Relaxed structures from a DFT study of the intrinsic stacking fault on (111) in a random zinc-blende Ga0.25Al0.75P alloy

They can include metastable forms and reference structures, such as a clean host or a free molecule. Learned potentials proposed many of the starting structures, and made any amorphous part.

The alloy (54 Al, 18 Ga and 72 P atoms), relaxed in r2SCAN:
144
Lattice="11.6093 -6.7027 0 0 13.4053 0 0 -2.2342 18.9805" pbc="T T T"
Al 9.672 -5.586 0.392
Al 3.871 -2.239 0.391
Al 7.74 -2.237 0.394
Al 1.936 1.118 0.392
Al 5.805 1.119 0.393
Al 9.677 1.118 0.394
Al 0.003 4.47 0.392
Ga 3.871 4.473 0.397
Al 7.733 4.469 0.393
Ga 1.937 7.819 0.394
Ga 5.801 7.815 0.396
Al 0 11.167 0.394
P 9.675 -5.587 2.763
P 3.871 -2.232 2.761
P 7.74 -2.232 2.766
P 1.936 1.119 2.763
P 5.807 1.119 2.763
P 9.674 1.119 2.764
P 0.001 4.47 2.762
P 3.87 4.471 2.765
P 7.739 4.469 2.763
P 1.933 7.822 2.761
P 5.805 7.819 2.763
P -0.001 11.17 2.765
Ga 5.805 5.585 3.548
Al 3.868 8.937 3.549
Al 7.741 -4.469 3.552
Al 1.936 -1.118 3.553
Al 5.804 -1.114 3.554
Al 9.677 -1.116 3.555
Al -0.001 2.236 3.554
Al 3.873 2.235 3.552
Ga 7.741 2.238 3.552
Ga 11.608 2.232 3.551
Al 1.934 5.59 3.551
Al 9.674 5.583 3.555
P 7.74 -4.468 5.923
P 11.608 -4.47 5.925
P 1.935 -1.117 5.923
P 5.804 -1.117 5.924
P 9.674 -1.119 5.924
P 3.868 2.235 5.922
P 7.741 2.233 5.922
P 1.935 5.583 5.921
P 5.804 5.586 5.92
P 9.676 5.583 5.925
P 0.001 8.934 5.919
P 3.871 8.935 5.92
Al 5.804 -3.35 6.712
Ga 9.676 -3.352 6.714
Al 0.001 0 6.714
Ga 3.868 0.001 6.713
Al 7.74 0 6.712
Al 1.932 3.349 6.713
Al 9.677 3.348 6.709
Al 5.805 3.35 6.707
Ga -0.001 6.701 6.707
Al 3.868 6.702 6.71
Al 7.741 6.703 6.711
Al 1.935 10.053 6.71
P 9.675 -3.351 9.082
P 5.802 -3.348 9.082
P 0.001 0 9.083
P 3.868 0.002 9.082
P 7.741 0.003 9.082
P 1.935 3.349 9.082
P 5.807 3.356 9.079
P 9.678 3.352 9.08
P 0.001 6.701 9.078
P 3.869 6.703 9.081
P 7.74 6.705 9.081
P 1.933 10.054 9.079
Ga 9.678 -5.585 9.872
Al 3.863 -2.233 9.876
Al 7.739 -2.234 9.875
Ga 1.933 1.117 9.876
Al 5.803 1.121 9.874
Al 9.68 1.117 9.876
Al 0.003 4.467 9.875
Al 3.868 4.467 9.876
Al 7.745 4.471 9.876
Al 1.931 7.821 9.875
Al 5.805 7.822 9.877
Ga 0.002 11.173 9.878
P 9.676 -5.584 12.251
P 3.863 -2.236 12.254
P 7.739 -2.235 12.254
P 1.936 1.122 12.252
P 5.806 1.116 12.253
P 9.681 1.113 12.254
P 0.003 4.473 12.254
P 3.866 4.469 12.254
P 7.742 4.467 12.254
P 1.93 7.821 12.255
P 5.801 7.819 12.255
P 0.005 11.17 12.255
Al 5.8 -3.351 13.048
Al 9.678 -3.349 13.046
Al 0.003 0.001 13.042
Al 3.868 -0.001 13.046
Al 7.744 0 13.048
Al 9.68 3.347 13.047
Al 5.802 3.351 13.047
Al 3.862 6.703 13.05
Al 7.74 6.703 13.043
Ga 1.933 3.353 13.051
Ga 0.004 6.705 13.059
Ga 1.933 10.05 13.056
P 9.674 -3.35 15.425
P 5.802 -3.35 15.427
P 0.001 -0.002 15.423
P 3.87 -0.005 15.424
P 7.744 0.003 15.427
P 9.676 3.348 15.426
P 1.935 3.35 15.427
P 5.802 3.351 15.426
P 0.001 6.707 15.431
P 3.864 6.704 15.428
P 7.739 6.703 15.423
P 1.936 10.052 15.431
Al 9.675 -5.586 16.212
Ga 3.868 -2.238 16.219
Al 7.739 -2.231 16.214
Al 1.937 1.114 16.213
Al 5.804 1.116 16.214
Ga 9.678 1.117 16.22
Al 0.001 4.47 16.213
Al 3.867 4.47 16.214
Al 7.738 4.466 16.213
Ga 1.933 7.821 16.221
Al 5.8 7.819 16.214
Al 0 11.168 16.214
P 9.677 -5.586 18.583
P 3.87 -2.237 18.587
P 7.74 -2.235 18.585
P 1.938 1.119 18.584
P 5.802 1.118 18.584
P 9.672 1.118 18.588
P 0.003 4.47 18.584
P 3.868 4.468 18.585
P 7.737 4.468 18.584
P 1.935 7.817 18.586
P 5.805 7.815 18.585
P 0.001 11.169 18.585

The alloy (54 Al, 18 Ga and 72 P atoms), relaxed in r2SCAN:
144
Lattice="11.6093 -6.7027 0 0 13.4053 0 1.9349 1.1171 18.9805" pbc="T T T"
Al 7.74 -2.236 0.394
Al 11.613 -2.231 0.392
Al 1.937 1.119 0.392
Al 5.805 1.119 0.392
Al 9.677 1.12 0.394
Ga 3.871 4.474 0.397
Al 7.734 4.47 0.394
Al 11.61 4.465 0.394
Ga 1.938 7.82 0.394
Ga 5.801 7.816 0.396
Al 9.673 7.82 0.393
Al 3.872 11.167 0.39
P 7.739 -2.234 2.766
P 11.609 -2.234 2.762
P 1.935 1.116 2.763
P 5.806 1.117 2.762
P 9.673 1.118 2.764
P 3.869 4.469 2.765
P 7.738 4.467 2.763
P 11.607 4.465 2.765
P 1.932 7.82 2.761
P 5.804 7.817 2.763
P 9.674 7.816 2.763
P 3.869 11.171 2.761
Ga 5.804 5.583 3.548
Al 3.867 8.936 3.549
Al 11.608 -4.468 3.554
Al 5.804 -1.116 3.554
Al 9.676 -1.117 3.556
Al 3.873 2.233 3.552
Ga 7.74 2.236 3.553
Ga 11.607 2.231 3.552
Al 1.933 5.588 3.551
Al 9.673 5.582 3.555
Al 7.741 8.935 3.552
Al 1.935 12.286 3.553
P 11.609 -4.468 5.925
P 5.806 -1.115 5.924
P 9.675 -1.117 5.925
P 3.869 2.237 5.921
P 7.742 2.235 5.922
P 11.611 2.233 5.92
P 1.936 5.585 5.922
P 5.805 5.587 5.92
P 9.678 5.586 5.925
P 3.872 8.937 5.92
P 7.74 8.939 5.922
P 1.935 12.29 5.923
Ga 9.676 -3.351 6.713
Ga 3.869 0.002 6.712
Al 7.74 0.001 6.712
Ga 11.61 0 6.709
Al 1.933 3.35 6.714
Al 5.806 3.351 6.707
Al 9.677 3.35 6.709
Al 3.869 6.703 6.71
Al 7.742 6.705 6.711
Al 11.611 6.705 6.714
Al 1.936 10.054 6.71
Al 5.805 10.057 6.712
P 9.673 -3.353 9.081
P 3.868 0 9.08
P 7.739 0.002 9.082
P 11.61 -0.002 9.08
P 1.935 3.347 9.082
P 5.806 3.353 9.079
P 9.676 3.352 9.08
P 3.87 6.702 9.08
P 7.739 6.703 9.081
P 11.61 6.702 9.083
P 1.933 10.053 9.079
P 5.8 10.055 9.081
Al 7.737 -2.236 9.875
Al 11.61 -2.239 9.873
Ga 1.935 1.112 9.877
Al 5.8 1.118 9.875
Al 9.677 1.118 9.875
Al 3.869 4.468 9.877
Al 7.743 4.47 9.877
Ga 11.611 4.469 9.877
Al 1.935 7.821 9.876
Al 5.803 7.821 9.877
Ga 9.677 7.819 9.872
Al 3.862 11.174 9.876
P 7.736 -2.236 12.253
P 11.611 -2.235 12.252
P 1.94 1.115 12.254
P 5.798 1.116 12.254
P 9.675 1.116 12.254
P 3.87 4.474 12.255
P 7.741 4.467 12.254
P 11.614 4.464 12.254
P 1.937 7.825 12.255
P 5.8 7.822 12.255
P 9.676 7.818 12.251
P 3.865 11.174 12.255
Al 9.674 -3.353 13.044
Al 7.735 0 13.047
Al 11.612 0.001 13.048
Al 1.938 3.351 13.045
Al 5.802 3.35 13.048
Al 9.678 3.351 13.047
Al 7.737 6.703 13.044
Al 11.614 6.698 13.042
Al 5.798 10.056 13.05
Ga 3.868 -0.004 13.057
Ga 3.868 6.707 13.054
Ga 1.937 10.058 13.055
P 9.673 -3.353 15.423
P 3.871 -0.002 15.431
P 7.738 0.002 15.427
P 11.609 0.001 15.426
P 1.936 3.348 15.425
P 5.806 3.346 15.425
P 9.68 3.354 15.427
P 3.87 6.703 15.43
P 7.737 6.703 15.424
P 11.61 6.699 15.423
P 1.936 10.059 15.429
P 5.799 10.057 15.428
Al 7.736 -2.234 16.214
Al 11.61 -2.235 16.212
Al 1.934 1.114 16.214
Ga 5.804 1.114 16.219
Al 9.674 1.12 16.214
Al 3.873 4.466 16.214
Al 7.74 4.468 16.213
Ga 11.613 4.469 16.22
Al 1.935 7.823 16.213
Al 5.803 7.823 16.214
Al 9.673 7.817 16.213
Ga 3.867 11.173 16.221
P 7.741 -2.238 18.585
P 11.612 -2.233 18.583
P 1.936 1.116 18.585
P 5.805 1.115 18.587
P 9.676 1.118 18.585
P 3.873 4.471 18.584
P 7.737 4.47 18.583
P 11.608 4.471 18.588
P 1.938 7.823 18.584
P 5.804 7.82 18.585
P 9.673 7.82 18.584
P 3.87 11.17 18.586

The alloy (54 Al, 18 Ga and 72 P atoms), relaxed in r2SCAN:
144
Lattice="11.6093 -6.7027 0 0 13.4053 0 -1.9349 1.1171 18.9803" pbc="T T T"
Al 9.672 -5.585 0.391
Al 7.739 -2.236 0.394
Al 1.936 1.119 0.392
Al 5.804 1.119 0.392
Al 9.676 1.119 0.394
Al 0.003 4.471 0.392
Ga 3.87 4.474 0.398
Al 7.733 4.47 0.393
Ga 1.937 7.82 0.394
Ga 5.801 7.816 0.396
Al -0.001 11.168 0.394
Al 3.871 11.167 0.391
P 3.872 -2.234 2.762
P 7.741 -2.234 2.766
P 1.937 1.117 2.763
P 5.808 1.117 2.763
P 9.675 1.117 2.764
P 0.002 4.469 2.762
P 3.871 4.469 2.766
P 7.74 4.467 2.763
P 1.934 7.82 2.761
P 5.805 7.818 2.764
P 9.676 7.816 2.762
P 0.001 11.168 2.765
Ga 5.806 5.584 3.548
Al 3.868 8.936 3.55
Al 7.742 -4.471 3.552
Al 1.936 -1.119 3.553
Al 5.805 -1.116 3.555
Al 9.677 -1.117 3.555
Al 0 2.234 3.553
Al 3.874 2.234 3.552
Ga 7.742 2.236 3.552
Al 1.934 5.588 3.551
Al 9.675 5.582 3.554
Ga -0.001 8.933 3.552
P 7.738 -4.466 5.922
P 1.933 -1.115 5.924
P 5.803 -1.115 5.925
P 9.672 -1.118 5.925
P -0.002 2.235 5.924
P 3.867 2.237 5.922
P 7.739 2.234 5.922
P 1.934 5.585 5.922
P 5.802 5.588 5.92
P 9.675 5.585 5.923
P 0 8.936 5.92
P 3.869 8.937 5.921
Ga 9.675 -3.351 6.714
Al 5.803 -3.349 6.712
Al -0.001 0.002 6.713
Ga 3.868 0.003 6.713
Al 7.739 0.001 6.713
Al 1.931 3.35 6.714
Al 5.804 3.352 6.707
Al 9.676 3.35 6.708
Ga -0.002 6.702 6.708
Al 3.867 6.704 6.71
Al 7.741 6.704 6.711
Al 1.934 10.055 6.711
P 9.676 -3.354 9.081
P 5.803 -3.35 9.082
P 3.869 0.001 9.082
P 7.742 0.002 9.083
P 1.935 3.347 9.083
P 5.809 3.354 9.079
P 9.678 3.351 9.079
P 0 6.7 9.078
P 3.871 6.702 9.081
P 7.742 6.703 9.081
P 1.931 10.054 9.081
P 0 13.404 9.083
Ga 9.68 -5.588 9.876
Al 7.74 -2.235 9.874
Ga 1.93 1.112 9.876
Al 5.804 1.12 9.875
Al 9.681 1.12 9.876
Al 0.001 4.466 9.874
Al 3.87 4.465 9.876
Al 7.747 4.469 9.878
Al 1.931 7.819 9.874
Al 5.807 7.82 9.876
Ga -0.003 11.175 9.879
Al 3.864 11.172 9.874
P 9.679 -5.586 12.254
P 7.743 -2.234 12.253
P 1.93 1.113 12.253
P 5.803 1.117 12.254
P 9.68 1.124 12.256
P 0 4.474 12.253
P 3.871 4.465 12.254
P 7.745 4.465 12.255
P 1.93 7.819 12.253
P 5.806 7.818 12.254
P -0.002 11.173 12.255
P 3.866 11.17 12.253
Al 5.805 -3.351 13.045
Al 9.679 -3.351 13.046
Al 3.865 0 13.047
Al 7.744 0.004 13.046
Al 1.931 3.349 13.045
Al 5.809 3.352 13.049
Al 3.866 6.701 13.046
Al 7.745 6.698 13.046
Al 1.929 10.054 13.048
Ga 9.68 3.357 13.056
Ga -0.002 6.706 13.055
Ga -0.001 13.401 13.05
P 5.803 -3.351 15.424
P 9.675 -3.354 15.426
P 3.867 0.002 15.427
P 7.739 0.003 15.425
P 1.935 3.345 15.423
P 5.809 3.354 15.428
P 9.676 3.357 15.429
P 0 6.702 15.43
P 3.866 6.702 15.425
P 7.741 6.7 15.426
P 1.928 10.056 15.427
P 0.001 13.403 15.427
Al 7.739 -2.234 16.212
Ga 1.932 1.113 16.219
Al 5.804 1.12 16.214
Al 9.675 1.121 16.213
Al 0.003 4.465 16.213
Al 3.868 4.467 16.214
Ga 7.743 4.469 16.22
Al 1.932 7.823 16.215
Al 5.802 7.818 16.212
Al 9.675 7.816 16.214
Ga -0.002 11.174 16.221
Al 3.865 11.171 16.214
P 9.675 -5.587 18.584
P 7.741 -2.233 18.583
P 1.934 1.115 18.586
P 5.805 1.117 18.585
P 9.676 1.12 18.584
P 0.002 4.471 18.584
P 3.866 4.47 18.584
P 7.737 4.47 18.588
P 1.933 7.82 18.586
P 5.801 7.82 18.583
P 0 11.17 18.586
P 3.869 11.168 18.585

The alloy (54 Al, 18 Ga and 72 P atoms), relaxed in r2SCAN:
144
Lattice="11.6093 -6.7027 0 0 13.4053 0 1.9349 1.1171 18.9807" pbc="T T T"
Al 7.74 -2.236 0.392
Al 11.614 -2.231 0.391
Al 1.936 1.12 0.391
Al 5.806 1.121 0.392
Al 9.678 1.119 0.393
Ga 3.871 4.475 0.404
Al 7.733 4.47 0.392
Al 11.609 4.464 0.394
Ga 1.937 7.819 0.401
Ga 5.801 7.816 0.405
Al 9.673 7.82 0.391
Al 3.871 11.165 0.39
P 7.741 -2.233 2.764
P 11.611 -2.233 2.762
P 1.936 1.118 2.763
P 5.808 1.118 2.763
P 9.675 1.119 2.764
P 3.871 4.471 2.77
P 7.74 4.468 2.763
P 11.609 4.466 2.765
P 1.933 7.821 2.766
P 5.805 7.818 2.77
P 9.676 7.818 2.762
P 3.871 11.172 2.761
Al 11.609 -4.467 3.554
Al 5.805 -1.115 3.554
Al 9.677 -1.116 3.555
Al 3.874 2.233 3.553
Ga 7.741 2.237 3.553
Ga 11.607 2.232 3.554
Al 1.933 5.589 3.554
Ga 5.807 5.583 3.551
Al 9.674 5.583 3.555
Al 3.868 8.938 3.552
Al 7.743 8.937 3.553
Al 1.936 12.287 3.553
P 11.607 -4.469 5.925
P 5.803 -1.116 5.924
P 9.673 -1.119 5.925
P 3.867 2.235 5.922
P 7.74 2.233 5.923
P 11.609 2.232 5.921
P 1.933 5.584 5.924
P 5.803 5.585 5.922
P 9.675 5.584 5.924
P 3.869 8.936 5.923
P 7.739 8.939 5.923
P 1.933 12.288 5.924
Ga 9.675 -3.351 6.716
Ga 3.868 0.001 6.714
Al 7.739 0 6.713
Ga 11.607 -0.001 6.709
Al 1.931 3.349 6.716
Al 5.804 3.35 6.709
Al 9.676 3.349 6.711
Al 3.867 6.702 6.711
Al 7.741 6.704 6.711
Al 11.609 6.703 6.715
Al 1.934 10.053 6.712
Al 5.803 10.056 6.713
P 9.676 -3.352 9.084
P 3.869 0.002 9.082
P 7.742 0.002 9.083
P 11.61 -0.002 9.08
P 1.936 3.347 9.085
P 5.808 3.355 9.081
P 9.679 3.353 9.082
P 3.871 6.702 9.082
P 7.742 6.704 9.082
P 11.61 6.702 9.085
P 1.932 10.054 9.082
P 5.803 10.056 9.083
Al 7.739 -2.235 9.871
Al 11.612 -2.237 9.87
Ga 1.933 1.112 9.873
Al 5.804 1.12 9.869
Al 9.68 1.12 9.871
Al 3.869 4.467 9.872
Al 7.745 4.471 9.872
Ga 11.612 4.471 9.876
Al 1.932 7.819 9.87
Al 5.806 7.821 9.871
Ga 9.678 7.819 9.869
Al 3.864 11.174 9.871
P 7.739 -2.233 12.242
P 11.608 -2.236 12.241
P 1.935 1.113 12.241
P 5.805 1.117 12.24
P 9.677 1.119 12.242
P 3.867 4.466 12.242
P 7.739 4.468 12.242
P 11.61 4.468 12.242
P 1.933 7.819 12.24
P 5.8 7.821 12.241
P 9.674 7.82 12.239
P 3.867 11.171 12.24
Al 11.611 -4.472 13.032
Al 5.799 -1.115 13.037
Al 9.677 -1.115 13.037
Al 3.869 2.23 13.036
Al 7.74 2.234 13.037
Ga 11.612 2.237 13.035
Ga 1.932 5.587 13.034
Al 5.802 5.586 13.037
Al 9.676 5.585 13.035
Al 3.865 8.939 13.038
Al 7.738 8.937 13.034
Ga 1.933 12.284 13.034
P 11.611 -4.472 15.412
P 5.8 -1.116 15.416
P 9.673 -1.115 15.415
P 3.871 2.23 15.415
P 7.736 2.233 15.415
P 11.609 2.237 15.412
P 1.935 5.587 15.412
P 5.805 5.589 15.414
P 9.679 5.582 15.413
P 3.871 8.942 15.415
P 7.74 8.936 15.413
P 1.936 12.284 15.413
Al 7.737 -2.236 16.209
Al 11.61 -2.235 16.204
Al 1.937 1.113 16.207
Ga 5.803 1.114 16.215
Al 9.673 1.12 16.206
Al 3.873 4.468 16.206
Al 7.739 4.468 16.208
Ga 11.615 4.467 16.209
Al 1.936 7.826 16.205
Al 5.804 7.823 16.21
Al 9.675 7.818 16.209
Ga 3.866 11.172 16.214
P 7.741 -2.241 18.587
P 11.613 -2.233 18.583
P 1.935 1.114 18.585
P 5.805 1.115 18.59
P 9.676 1.118 18.585
P 3.875 4.473 18.586
P 7.734 4.472 18.586
P 11.607 4.47 18.586
P 1.939 7.823 18.585
P 5.804 7.821 18.59
P 9.67 7.821 18.588
P 3.869 11.167 18.588

The alloy (54 Al, 18 Ga and 72 P atoms), relaxed in r2SCAN:
144
Lattice="11.6093 -6.7027 0 0 13.4053 0 -1.9349 1.1171 18.9807" pbc="T T T"
Al 9.672 -5.585 0.392
Al 7.739 -2.236 0.393
Al 1.936 1.119 0.392
Al 5.804 1.12 0.392
Al 9.677 1.119 0.393
Al 0.005 4.472 0.39
Ga 3.871 4.475 0.405
Al 7.731 4.47 0.392
Ga 1.938 7.82 0.402
Ga 5.799 7.815 0.403
Al 0 11.167 0.393
Al 3.871 11.165 0.391
P 3.869 -2.234 2.762
P 7.739 -2.233 2.765
P 1.936 1.118 2.763
P 5.806 1.118 2.762
P 9.673 1.118 2.765
P 0.001 4.47 2.761
P 3.869 4.471 2.771
P 7.738 4.468 2.762
P 1.933 7.821 2.767
P 5.804 7.818 2.769
P 9.675 7.818 2.763
P -0.001 11.168 2.764
Al 7.742 -4.469 3.553
Al 1.935 -1.118 3.553
Al 5.804 -1.115 3.554
Al 9.676 -1.117 3.555
Al -0.001 2.235 3.554
Al 3.873 2.234 3.553
Ga 7.74 2.237 3.553
Al 1.932 5.589 3.554
Ga 5.806 5.584 3.551
Al 9.673 5.583 3.554
Ga -0.003 8.935 3.553
Al 3.867 8.938 3.553
P 7.741 -4.467 5.924
P 1.935 -1.117 5.924
P 5.805 -1.116 5.924
P 9.675 -1.119 5.924
P 0 2.233 5.925
P 3.869 2.235 5.923
P 7.742 2.233 5.923
P 1.935 5.584 5.924
P 5.805 5.586 5.922
P 9.678 5.584 5.924
P 0.002 8.935 5.921
P 3.872 8.936 5.923
Ga 9.677 -3.352 6.716
Al 5.805 -3.349 6.714
Al 0.001 0.001 6.715
Ga 3.869 0.001 6.714
Al 7.74 0 6.713
Al 1.932 3.349 6.716
Al 9.677 3.349 6.71
Al 5.806 3.35 6.709
Ga -0.001 6.701 6.709
Al 3.869 6.702 6.712
Al 7.743 6.704 6.711
Al 1.935 10.053 6.712
P 9.674 -3.352 9.084
P 5.8 -3.349 9.084
P -0.001 -0.001 9.085
P 3.867 0.001 9.082
P 7.739 0.002 9.083
P 1.934 3.348 9.084
P 5.806 3.355 9.081
P 9.676 3.353 9.082
P -0.002 6.7 9.079
P 3.869 6.703 9.083
P 7.74 6.704 9.082
P 1.93 10.054 9.082
Ga 9.677 -5.586 9.869
Al 7.738 -2.235 9.871
Ga 1.932 1.112 9.872
Al 5.802 1.12 9.87
Al 9.678 1.12 9.871
Al 0.001 4.466 9.869
Al 3.867 4.467 9.873
Al 7.743 4.471 9.871
Al 1.93 7.819 9.869
Al 5.805 7.821 9.872
Ga 0.001 11.174 9.875
Al 3.862 11.174 9.872
P 9.676 -5.586 12.239
P 3.866 -2.233 12.242
P 7.742 -2.234 12.242
P 1.936 1.114 12.24
P 5.807 1.118 12.241
P 9.678 1.118 12.241
P 0.001 4.466 12.24
P 3.869 4.467 12.243
P 7.741 4.469 12.241
P 1.933 7.819 12.239
P 5.802 7.82 12.242
P 0.001 11.171 12.242
Al 7.74 -4.47 13.034
Al 5.802 -1.116 13.036
Al 9.679 -1.115 13.037
Al 0.003 2.231 13.033
Al 3.868 2.231 13.036
Al 7.743 2.237 13.036
Ga 1.933 5.587 13.034
Al 5.805 5.585 13.038
Al 9.676 5.584 13.035
Ga 0.004 8.94 13.035
Al 3.865 8.937 13.037
Ga 1.93 12.288 13.035
P 5.803 -1.115 15.414
P 9.677 -1.115 15.415
P 0.003 2.23 15.413
P 3.865 2.23 15.414
P 7.739 2.238 15.415
P 1.936 5.588 15.412
P 5.808 5.581 15.416
P 9.676 5.582 15.414
P 0.002 8.942 15.413
P 3.869 8.936 15.414
P 7.742 8.934 15.414
P 1.931 12.288 15.413
Al 7.741 -2.234 16.205
Ga 1.932 1.112 16.213
Al 5.803 1.12 16.208
Al 9.677 1.125 16.207
Al 0.005 4.467 16.206
Al 3.867 4.466 16.205
Ga 7.744 4.469 16.215
Al 1.934 7.822 16.206
Al 5.804 7.817 16.208
Al 9.678 7.815 16.209
Ga 0 11.171 16.211
Al 3.867 11.17 16.207
P 9.675 -5.586 18.587
P 7.742 -2.232 18.584
P 1.935 1.113 18.588
P 5.805 1.118 18.586
P 9.68 1.122 18.586
P 0.006 4.472 18.586
P 3.863 4.471 18.585
P 7.736 4.471 18.59
P 1.933 7.82 18.589
P 5.799 7.822 18.587
P 0 11.166 18.586
P 3.87 11.165 18.586

The alloy (54 Al, 18 Ga and 72 P atoms), relaxed in r2SCAN:
144
Lattice="11.6093 -6.7027 0 0 13.4053 0 0 -2.2342 18.9806" pbc="T T T"
Al 9.673 -5.585 0.391
Al 3.87 -2.24 0.389
Al 7.739 -2.236 0.394
Al 1.936 1.119 0.392
Al 5.804 1.12 0.392
Al 9.678 1.119 0.393
Al 0.005 4.471 0.391
Ga 3.871 4.475 0.404
Al 7.733 4.47 0.392
Ga 1.938 7.819 0.402
Ga 5.8 7.815 0.404
Al 0 11.167 0.393
P 9.676 -5.589 2.762
P 3.87 -2.235 2.761
P 7.74 -2.235 2.766
P 1.936 1.116 2.764
P 5.807 1.117 2.763
P 9.674 1.117 2.764
P 0.001 4.468 2.762
P 3.87 4.47 2.77
P 7.739 4.467 2.763
P 1.933 7.82 2.767
P 5.804 7.817 2.769
P 0 11.168 2.765
Al 7.743 -4.47 3.553
Al 1.936 -1.119 3.554
Al 5.804 -1.116 3.554
Al 9.677 -1.117 3.555
Al -0.001 2.234 3.554
Al 3.873 2.233 3.553
Ga 7.741 2.236 3.553
Ga 11.606 2.232 3.553
Al 1.933 5.588 3.554
Ga 5.806 5.583 3.551
Al 9.674 5.582 3.555
Al 3.868 8.937 3.552
P 7.74 -4.465 5.924
P 11.608 -4.468 5.925
P 1.934 -1.115 5.924
P 5.804 -1.115 5.924
P 9.674 -1.117 5.924
P 3.868 2.237 5.923
P 7.741 2.235 5.923
P 1.934 5.586 5.924
P 5.804 5.588 5.922
P 9.676 5.586 5.924
P 0 8.937 5.921
P 3.87 8.938 5.923
Ga 9.676 -3.35 6.716
Al 5.804 -3.348 6.714
Al 0 0.002 6.715
Ga 3.868 0.002 6.714
Al 7.74 0.002 6.713
Ga 11.608 0 6.709
Al 1.932 3.35 6.715
Al 5.805 3.351 6.709
Al 9.676 3.351 6.711
Al 3.868 6.704 6.711
Al 7.742 6.705 6.712
Al 1.935 10.055 6.712
P 5.802 -3.351 9.084
P 9.675 -3.354 9.084
P 0 -0.003 9.086
P 3.868 -0.001 9.082
P 7.741 0 9.083
P 1.935 3.346 9.084
P 5.807 3.352 9.081
P 9.678 3.351 9.082
P -0.001 6.699 9.079
P 3.87 6.701 9.082
P 7.741 6.702 9.082
P 1.931 10.052 9.082
Ga 9.677 -5.587 9.869
Al 3.863 -2.233 9.871
Al 7.739 -2.236 9.87
Ga 1.932 1.111 9.872
Al 5.803 1.118 9.87
Al 9.679 1.118 9.871
Al 0.002 4.465 9.869
Al 3.868 4.466 9.872
Al 7.744 4.469 9.872
Al 1.931 7.817 9.87
Al 5.805 7.82 9.872
Ga 0.001 11.172 9.876
P 9.675 -5.584 12.239
P 3.868 -2.233 12.241
P 7.741 -2.232 12.241
P 1.935 1.114 12.24
P 5.806 1.118 12.241
P 9.678 1.119 12.241
P 0.001 4.469 12.24
P 3.867 4.469 12.241
P 7.739 4.469 12.242
P 1.933 7.82 12.24
P 5.8 7.823 12.243
P 0.001 11.17 12.243
Al 7.738 -4.467 13.034
Ga 1.934 -1.12 13.033
Al 5.801 -1.117 13.037
Al 9.679 -1.113 13.038
Al 0.002 2.234 13.032
Al 3.869 2.233 13.035
Al 7.744 2.234 13.037
Ga 1.933 5.59 13.037
Al 5.802 5.587 13.037
Al 9.675 5.586 13.034
Ga 0.004 8.935 13.036
Al 3.863 8.939 13.039
P 7.738 -4.467 15.414
P 1.937 -1.119 15.412
P 5.8 -1.119 15.415
P 9.674 -1.113 15.415
P 0.002 2.235 15.411
P 3.871 2.236 15.413
P 7.744 2.231 15.415
P 1.936 5.589 15.413
P 5.804 5.586 15.415
P 9.676 5.584 15.413
P 0.002 8.934 15.413
P 3.864 8.938 15.417
Al 9.675 -5.585 16.206
Ga 3.866 -2.236 16.212
Al 7.738 -2.232 16.208
Al 1.939 1.117 16.207
Al 5.804 1.116 16.208
Ga 9.68 1.118 16.212
Al 0.002 4.474 16.206
Al 3.869 4.471 16.207
Al 7.739 4.467 16.208
Ga 1.931 7.818 16.212
Al 5.801 7.82 16.21
Al 0.003 11.168 16.205
P 9.677 -5.584 18.585
P 3.869 -2.236 18.588
P 7.74 -2.234 18.586
P 1.941 1.12 18.586
P 5.799 1.12 18.586
P 9.672 1.119 18.588
P 0.006 4.472 18.586
P 3.868 4.469 18.589
P 7.735 4.47 18.587
P 1.934 7.814 18.586
P 5.805 7.813 18.588
P 0.001 11.169 18.584
